Relaxed structures: Fm-3m Pt(111) on P63/mmc Li3As(0001)

7 cells of Pt(111) on 3 of Li3As(0001), with [2-31] along [1-100]; the film is strained by +2.2% and +2.2% in the plane and −2.7% along its normal. The learned potential PET-MAD placed the film on the substrate, for up to three pairs of terminations. DFT then relaxed up to 6 Å on each side of the interface, with the rest of the substrate held and the rest of the film rigid, and the same atoms of each slab alone.

The interface (As18Li54Pt42), relaxed in r2SCAN+rVV10:
114
Lattice="0 7.5257 0 -6.5174 -3.7628 0 0 0 48" pbc="T T F"
Li -6.516 1.254 6.828
Li -2.171 1.254 6.828
Li -4.343 5.017 6.828
As -2.172 -1.255 7.974
As -4.345 2.508 7.974
As 0 2.508 7.974
Li -4.346 -0.001 8.091
Li -2.173 3.762 8.091
Li -0.001 7.525 8.091
Li -4.348 -2.511 9.319
Li -2.176 1.252 9.319
Li -0.003 5.015 9.319
Li -2.176 -1.254 10.58
Li -4.349 2.509 10.58
Li -0.004 2.509 10.58
As -4.345 -2.509 11.859
Li -4.345 0 11.859
Li 0 0 11.859
As -2.172 1.254 11.859
Li -2.172 3.763 11.859
As 0 5.017 11.859
Li -2.172 -1.254 13.143
Li -4.345 2.509 13.143
Li 0 2.509 13.143
Li -4.345 -2.509 14.449
Li -2.172 1.254 14.449
Li 0 5.017 14.449
As -2.172 -1.254 15.733
Li -4.345 0 15.733
Li 0 0 15.733
As -4.345 2.509 15.733
As 0 2.509 15.733
Li -2.172 3.763 15.733
Li -4.345 -2.509 17.017
Li -2.172 1.254 17.017
Li 0 5.017 17.017
Li -2.172 -1.254 18.323
Li -4.345 2.509 18.323
Li 0 2.509 18.323
As -4.345 -2.509 19.607
Li -4.345 0 19.607
Li 0 0 19.607
As -2.172 1.254 19.607
Li -2.172 3.763 19.607
As 0 5.017 19.607
Li -2.172 -1.254 20.891
Li -4.345 2.509 20.891
Li 0 2.509 20.891
Li -4.345 -2.509 22.197
Li -2.172 1.254 22.197
Li 0 5.017 22.197
As -2.172 -1.254 23.481
Li -4.345 0 23.481
Li 0 0 23.481
As -4.345 2.509 23.481
As 0 2.509 23.481
Li -2.172 3.763 23.481
Li -2.221 1.348 24.723
Li -4.232 5.006 24.71
Li -0.041 4.926 24.926
Li -2.33 -1.038 25.926
Li -6.397 -1.635 25.999
Li -4.382 2.572 26.051
As -2.05 1.239 27.281
As -4.187 5.077 27.29
Li -2.016 3.841 27.497
As -6.346 1.347 27.734
Li -4.229 -0.002 27.793
Li -6.276 3.837 28.121
Li -2.1 -1.183 28.208
Li -3.928 2.498 28.318
Li -0.035 2.606 28.335
Pt -3.804 -1.928 29.86
Pt -2.64 0.793 29.857
Pt -5.492 0.323 30.047
Pt -0.772 6.127 30.14
Pt -1.857 3.507 30.179
Pt -0.015 1.343 30.357
Pt -4.632 3.061 30.415
Pt -2.465 -0.765 32.192
Pt -5.201 -1.298 32.343
Pt -4.311 1.326 32.378
Pt -1.631 1.91 32.418
Pt -3.35 4.167 32.426
Pt -0.562 4.543 32.418
Pt -6.261 3.48 32.517
Pt -3.999 -0.257 34.551
Pt -1.284 0.294 34.597
Pt -5.865 1.878 34.617
Pt -3.116 2.475 34.593
Pt -0.287 2.951 34.594
Pt -4.96 4.612 34.589
Pt -2.141 5.17 34.582
Pt -6.505 -2.394 36.773
Pt -3.712 -1.856 36.773
Pt -5.574 0.294 36.773
Pt -2.781 0.831 36.773
Pt -4.643 2.982 36.773
Pt -1.85 3.519 36.773
Pt -0.919 6.207 36.773
Pt -5.267 -1.32 38.959
Pt -2.474 -0.782 38.959
Pt -4.336 1.368 38.959
Pt -1.543 1.906 38.959
Pt -6.198 3.518 38.959
Pt -3.405 4.056 38.959
Pt -0.612 4.594 38.959
Pt -4.031 -0.245 41.183
Pt -1.238 0.292 41.183
Pt -5.894 1.905 41.183
Pt -3.1 2.442 41.183
Pt -0.307 2.98 41.183
Pt -4.962 4.593 41.183
Pt -2.169 5.13 41.183

The strained slab of Fm-3m Pt(111) alone (Pt42), relaxed in r2SCAN+rVV10:
42
Lattice="0 7.5257 0 -6.5174 -3.7628 0 0 0 25.6" pbc="T T F"
Pt -6.492 -2.404 7.316
Pt -3.699 -1.867 7.316
Pt -5.561 0.284 7.316
Pt -2.768 0.821 7.316
Pt -4.63 2.971 7.316
Pt -1.837 3.509 7.316
Pt -0.906 6.197 7.316
Pt -5.253 -1.329 9.544
Pt -2.46 -0.791 9.544
Pt -4.322 1.359 9.544
Pt -1.529 1.896 9.544
Pt -6.184 3.509 9.544
Pt -3.391 4.046 9.544
Pt -0.598 4.584 9.544
Pt -4.009 -0.252 11.72
Pt -1.215 0.285 11.72
Pt -5.871 1.898 11.72
Pt -3.078 2.436 11.72
Pt -0.284 2.973 11.72
Pt -4.94 4.586 11.72
Pt -2.147 5.123 11.72
Pt -6.491 -2.404 13.894
Pt -3.698 -1.867 13.894
Pt -5.56 0.284 13.894
Pt -2.767 0.821 13.894
Pt -4.629 2.971 13.894
Pt -1.835 3.509 13.894
Pt -0.904 6.197 13.894
Pt -5.253 -1.33 16.08
Pt -2.459 -0.792 16.08
Pt -4.322 1.358 16.08
Pt -1.528 1.896 16.08
Pt -6.184 3.508 16.08
Pt -3.391 4.046 16.08
Pt -0.597 4.583 16.08
Pt -4.017 -0.256 18.305
Pt -1.224 0.282 18.305
Pt -5.879 1.895 18.305
Pt -3.086 2.432 18.305
Pt -0.292 2.97 18.305
Pt -4.948 4.582 18.305
Pt -2.155 5.12 18.305
